Relaxed structures: P3121 AlPO4(10-10) on R-3m RbLuS2(10-14)

2 cells of AlPO4(10-10) on 3 of RbLuS2(10-14), with [1-210] along [3-2-1-1]; the film is strained by −0.5% and −0.9% in the plane and +0.0% along its normal. The learned potential PET-MAD placed the film on the substrate, for up to three pairs of terminations. DFT then relaxed up to 6 Å on each side of the interface, with the rest of the substrate held and the rest of the film rigid, and the same atoms of each slab alone.

The interface (30 Al, 21 Lu, 120 O, 30 P, 21 Rb and 42 S atoms), relaxed in r2SCAN+rVV10:
264
Lattice="3.9486 8.863 0 -11.8458 0 0 0 0 57.6" pbc="T T F"
S -9.869 0.896 7.01
S -5.921 0.896 7.01
S -1.972 0.896 7.01
Rb -7.89 7.064 6.953
Rb -3.941 7.064 6.953
Rb 0.007 7.064 6.953
Lu -7.896 2.577 7.48
Lu -3.948 2.577 7.48
Lu 0.001 2.577 7.48
S -5.92 4.453 7.458
S -1.972 4.453 7.458
S 1.977 4.453 7.458
Rb -9.868 0.02 10.142
Rb -5.92 0.02 10.142
Rb -1.971 0.02 10.142
S -7.896 2.658 10.052
S -3.947 2.658 10.052
S 0.001 2.658 10.052
Lu -5.923 4.531 10.156
Lu -1.974 4.531 10.156
Lu 1.975 4.531 10.156
S -7.897 6.333 10.372
S -3.948 6.333 10.372
S 0 6.333 10.372
S -5.923 4.435 12.869
S -1.974 4.435 12.869
S 1.974 4.435 12.869
Rb -7.897 1.827 13.105
Rb -3.949 1.827 13.105
Rb 0 1.827 13.105
Lu -7.897 6.258 13.105
Lu -3.949 6.258 13.105
Lu 0 6.258 13.105
S -5.923 8.081 13.341
S -1.974 8.081 13.341
S 1.974 8.081 13.341
S -7.897 6.194 15.802
S -3.949 6.194 15.802
S 0 6.194 15.802
Rb -9.871 3.586 16.037
Rb -5.923 3.586 16.037
Rb -1.974 3.586 16.037
Lu -5.923 8.017 16.037
Lu -1.974 8.017 16.037
Lu 1.974 8.017 16.037
S -7.897 0.977 16.273
S -3.949 0.977 16.273
S 0 0.977 16.273
S -5.923 7.953 18.734
S -1.974 7.953 18.734
S 1.974 7.953 18.734
Lu -7.897 0.913 18.97
Lu -3.949 0.913 18.97
Lu 0 0.913 18.97
Rb -7.897 5.345 18.97
Rb -3.949 5.345 18.97
Rb 0 5.345 18.97
S -9.871 2.736 19.205
S -5.923 2.736 19.205
S -1.974 2.736 19.205
S -7.947 0.919 21.695
S -3.961 0.919 21.654
S -0.06 0.886 21.689
Lu -9.941 2.703 21.898
Lu -5.954 2.683 21.874
Lu -2.015 2.689 21.874
Rb -5.954 7.242 21.973
S -7.96 4.566 22.148
S -3.986 4.601 22.065
Rb 1.868 7.212 22.109
Rb -1.986 7.275 22.07
S -0.073 4.574 22.199
S -10.1 2.63 24.533
S -5.835 2.679 24.48
S -2.12 2.663 24.614
Lu -3.916 4.482 24.609
Lu -8.022 4.213 24.769
Lu -0.22 4.461 24.837
Rb -0.372 0.158 25.083
S -2.103 6.25 25.157
S -6.073 6.25 25.253
Rb -7.988 0.288 25.505
S 1.822 6.082 25.632
Rb -4.173 0.29 26.46
O -7.754 3.274 26.601
O -6.556 8.39 27.121
P -6.436 6.847 27.211
O -7.744 6.231 27.657
Al 2.387 5.809 27.816
O -9.148 1.633 27.863
P -8.469 3.01 27.896
O -5.31 6.32 28.125
O -9.467 4.109 28.236
O -0.358 4.174 28.322
O -2.382 0.131 28.443
Al -10.435 0.682 28.633
O -7.403 2.972 29.006
O 0.257 1.864 29.202
O 1.929 6.646 29.26
P -0.289 3.296 29.512
P 1.537 8.105 29.634
O -6.253 8.226 29.659
Al -5.59 6.703 29.881
O -1.673 3.119 30.209
O 0.12 7.984 30.263
O -6.835 5.563 30.5
Al -7.757 2.609 30.631
O 0.629 3.875 30.683
O -9.086 1.494 30.788
O 2.476 8.573 30.791
O -4.307 6.542 31.069
O -6.252 2.054 31.173
O -3.83 1.877 31.626
O -8.49 4.043 31.594
O -1.883 6.363 31.589
Al -2.537 3.051 31.689
Al -0.609 7.527 31.75
P -7.519 5.316 31.824
P -9.62 0.955 32.143
Al 1.51 3.751 32.137
P -3.284 6.037 32.1
Al 3.518 8.228 32.113
O -6.625 8.655 32.052
P -5.209 1.561 32.174
O -3.374 4.516 32.236
O -8.374 6.46 32.317
O -5.355 0.068 32.412
O -10.291 2.147 32.818
O -8.379 0.526 32.921
O -1.431 2.518 32.945
O -6.498 4.895 32.862
O 0.553 6.917 32.915
O -5.501 2.267 33.485
O -3.527 6.699 33.485
O -0.746 0.182 33.627
O 1.229 4.614 33.627
P -1.37 1.501 34.086
Al -6.28 3.7 34.101
P 0.604 5.932 34.086
Al -4.306 8.132 34.101
O -2.795 1.222 34.569
O -0.821 5.654 34.569
O -7.874 3.35 34.715
O -5.899 7.782 34.715
O -0.51 2.097 35.193
O 1.464 6.528 35.193
O -5.273 4.345 35.365
O -3.299 8.776 35.365
O -9.591 1.966 35.85
O -7.616 6.398 35.85
O -2.852 4.038 35.887
O -0.878 8.47 35.887
Al -3.623 0.851 36.048
Al -1.649 5.282 36.048
P -8.546 3.059 36.052
P -6.571 7.49 36.052
Al 0.646 1.587 36.387
P -4.278 3.79 36.385
Al 2.62 6.018 36.387
P -2.304 8.222 36.385
O -4.471 2.285 36.576
O -9.251 4.302 36.591
O -2.497 6.717 36.576
O -7.276 8.734 36.591
O -7.469 2.615 37.04
O -5.495 7.047 37.04
O -2.413 0.304 37.184
O -0.438 4.736 37.184
O -6.488 0.051 37.721
O -4.514 4.483 37.721
O 0.241 2.398 37.863
O 2.216 6.83 37.863
Al -7.268 1.485 38.337
P -0.383 3.717 38.322
Al -5.293 5.916 38.337
P 1.591 8.148 38.322
O -1.808 3.438 38.806
O 0.166 7.869 38.806
O -8.861 1.135 38.951
O -6.887 5.566 38.951
O 0.477 4.313 39.429
O 2.451 8.744 39.429
O -6.26 2.129 39.601
O -4.286 6.561 39.601
O -3.839 1.823 40.123
O -8.604 4.182 40.087
O -1.865 6.254 40.123
O -6.629 8.614 40.087
P -9.533 0.843 40.289
Al -2.636 3.066 40.285
P -7.558 5.274 40.289
Al -0.661 7.498 40.285
P -5.265 1.574 40.621
Al 1.633 3.803 40.624
P -3.291 6.006 40.621
Al 3.607 8.234 40.624
O -5.458 0.07 40.813
O -10.238 2.086 40.827
O -3.484 4.501 40.813
O -8.264 6.518 40.827
O -8.456 0.399 41.277
O -6.482 4.831 41.277
O -1.425 2.52 41.421
O 0.549 6.951 41.421
O -5.501 2.267 41.958
O -3.527 6.699 41.958
O -0.746 0.182 42.1
O 1.229 4.614 42.1
P -1.37 1.501 42.558
Al -6.28 3.7 42.574
P 0.604 5.932 42.558
Al -4.306 8.132 42.574
O -2.795 1.222 43.042
O -0.821 5.654 43.042
O -7.874 3.35 43.188
O -5.899 7.782 43.188
O -0.515 2.081 43.682
O 1.46 6.512 43.682
O -5.221 4.237 43.864
O -3.246 8.669 43.864
O -2.783 3.914 44.319
O -0.808 8.345 44.319
O -9.529 1.941 44.362
O -7.555 6.372 44.362
Al -3.507 0.728 44.547
P -8.526 3.07 44.546
Al -1.532 5.16 44.547
P -6.552 7.502 44.546
Al 0.664 1.619 44.917
P -4.194 3.754 44.866
Al 2.638 6.05 44.917
P -2.22 8.185 44.866
O -9.208 4.312 45.087
O -7.234 8.744 45.087
O -4.523 2.224 45.224
O -2.549 6.655 45.224
O -7.397 2.65 45.501
O -5.423 7.082 45.501
O -2.28 0.381 45.66
O -0.305 4.813 45.66
O -6.282 0.115 46.167
O -4.308 4.546 46.167
O 0.435 2.532 46.336
O 2.409 6.964 46.336
Al -6.144 1.873 46.353
Al -4.17 6.304 46.353
P -0.112 3.858 46.912
P 1.862 8.29 46.912
O -1.614 3.522 47.273
O 0.361 7.953 47.273
O -1.312 0.025 47.994
O -5.926 2.321 47.952
O 0.662 4.457 47.994
O -3.952 6.752 47.952
Al -2.705 3.462 48.554
Al -0.731 7.893 48.554
O -3.613 2.052 48.724
O -1.638 6.484 48.724
P -5.103 1.929 49.248
P -3.129 6.36 49.248
O -5.268 0.382 49.369
O -3.293 4.814 49.369
O -5.446 2.711 50.421
O -3.471 7.142 50.421

The strained slab of P3121 AlPO4(10-10) alone (30 Al, 120 O and 30 P atoms), relaxed in r2SCAN+rVV10:
180
Lattice="3.9486 8.863 0 -11.8458 0 0 0 0 38.4" pbc="T T F"
O -7.665 3.12 7.205
O -5.851 8.144 7.281
P -8.575 3.342 8.311
O -9.47 4.616 8.25
O -7.696 6.745 8.403
P -6.286 7.312 8.38
O -9.528 2.14 8.66
Al 2.594 6.175 8.907
O -5.355 6.273 9.081
O 1.724 7.796 9.119
O -0.295 4.205 9.273
O -7.811 3.534 9.724
Al -10.361 1.222 9.792
O -6.305 8.301 9.878
O 0.1 1.961 10.498
P -0.438 3.456 10.511
P 1.571 7.576 10.626
O 2.192 6.157 10.729
Al -5.646 6.787 10.715
O -1.89 3.333 11.054
O 0.114 7.698 11.072
Al -7.881 2.833 11.229
O -9.164 1.521 11.401
O -6.972 5.846 11.404
O 2.378 8.537 11.553
O 0.357 4.115 11.719
O -4.414 6.767 11.924
O -6.466 2.231 11.975
O -4.01 2.01 12.39
O -8.584 4.162 12.425
O -2.004 6.406 12.428
Al -2.72 3.179 12.524
O -6.767 8.754 12.549
Al -0.747 7.584 12.555
P -7.645 5.451 12.695
P -9.719 1.014 12.806
P -5.391 1.698 12.931
P -3.417 6.144 12.918
Al 3.388 8.306 12.934
Al 1.456 3.896 12.962
O -3.598 4.633 13.041
O -5.517 0.183 13.076
O -8.465 6.568 13.309
O -10.337 2.216 13.485
O -8.531 0.516 13.604
O -6.584 4.986 13.674
O -1.581 2.604 13.751
O 0.421 7.045 13.755
O -5.617 2.364 14.295
O -3.643 6.796 14.295
O -0.862 0.28 14.437
O 1.112 4.711 14.437
P -1.487 1.598 14.896
Al -6.397 3.798 14.911
P 0.488 6.03 14.896
Al -4.422 8.229 14.911
O -2.912 1.32 15.379
O -0.937 5.751 15.379
O -7.99 3.448 15.525
O -6.016 7.879 15.525
O -0.626 2.194 16.003
O 1.348 6.626 16.003
O -7.363 0.011 16.174
O -5.389 4.442 16.174
O -9.707 2.064 16.66
O -2.968 4.136 16.697
O -7.732 6.495 16.66
O -0.994 8.568 16.697
Al -3.739 0.948 16.858
P -8.662 3.156 16.862
Al -1.765 5.38 16.858
P -6.687 7.588 16.862
Al 0.53 1.684 17.197
P -4.394 3.888 17.195
Al 2.504 6.116 17.197
P -2.42 8.319 17.195
O -4.587 2.383 17.386
O -9.367 4.4 17.401
O -2.613 6.814 17.386
O -7.392 8.831 17.401
O -7.585 2.713 17.85
O -5.611 7.144 17.85
O -2.529 0.402 17.994
O -0.555 4.833 17.994
O -6.604 0.149 18.531
O -4.63 4.58 18.531
O 0.125 2.496 18.673
O 2.1 6.927 18.673
Al -7.384 1.582 19.147
P -0.499 3.814 19.132
Al -5.409 6.014 19.147
P 1.475 8.246 19.132
O -1.924 3.535 19.615
O 0.05 7.967 19.615
O -8.977 1.232 19.761
O -7.003 5.664 19.761
O 0.361 4.41 20.239
O 2.335 8.842 20.239
O -6.376 2.227 20.411
O -4.402 6.658 20.411
O -3.955 1.92 20.933
O -8.72 4.28 20.896
O -1.981 6.352 20.933
O -6.745 8.711 20.896
P -9.649 0.941 21.099
Al -2.752 3.164 21.095
P -7.675 5.372 21.099
Al -0.778 7.595 21.095
P -5.381 1.672 21.431
Al 1.517 3.9 21.433
P -3.407 6.103 21.431
Al 3.491 8.332 21.433
O -5.574 0.167 21.623
O -10.354 2.184 21.637
O -3.6 4.599 21.623
O -8.38 6.615 21.637
O -8.572 0.497 22.087
O -6.598 4.928 22.087
O -1.542 2.617 22.231
O 0.433 7.049 22.231
O -5.617 2.364 22.768
O -3.643 6.796 22.768
O -0.862 0.28 22.91
O 1.112 4.711 22.91
P -1.487 1.598 23.368
Al -6.397 3.798 23.384
P 0.488 6.03 23.368
Al -4.422 8.229 23.384
O -2.912 1.32 23.852
O -0.937 5.751 23.852
O -7.99 3.448 23.998
O -6.016 7.879 23.998
O -0.631 2.178 24.492
O 1.343 6.61 24.492
O -5.337 4.335 24.674
O -3.363 8.766 24.674
O -2.899 4.011 25.129
O -0.925 8.443 25.129
O -9.645 2.038 25.172
O -7.671 6.47 25.172
Al -3.623 0.826 25.357
P -8.642 3.167 25.356
Al -1.649 5.257 25.357
P -6.668 7.599 25.356
Al 0.548 1.716 25.727
P -4.311 3.851 25.676
Al 2.522 6.148 25.727
P -2.336 8.283 25.676
O -9.324 4.41 25.897
O -7.35 8.841 25.897
O -4.639 2.321 26.034
O -2.665 6.753 26.034
O -7.513 2.748 26.311
O -5.539 7.179 26.311
O -2.396 0.479 26.47
O -0.422 4.91 26.47
O -6.398 0.212 26.977
O -4.424 4.644 26.977
O 0.319 2.63 27.146
O 2.293 7.061 27.146
Al -6.261 1.97 27.163
Al -4.286 6.402 27.163
P -0.228 3.956 27.722
P 1.746 8.387 27.722
O -1.73 3.619 28.082
O 0.244 8.051 28.082
O -1.429 0.123 28.804
O -6.043 2.418 28.762
O 0.546 4.554 28.804
O -4.068 6.85 28.762
Al -2.821 3.559 29.363
Al -0.847 7.991 29.363
O -3.729 2.15 29.534
O -1.754 6.581 29.534
P -5.219 2.026 30.058
P -3.245 6.458 30.058
O -5.384 0.48 30.179
O -3.41 4.911 30.179
O -5.562 2.808 31.231
O -3.588 7.24 31.231
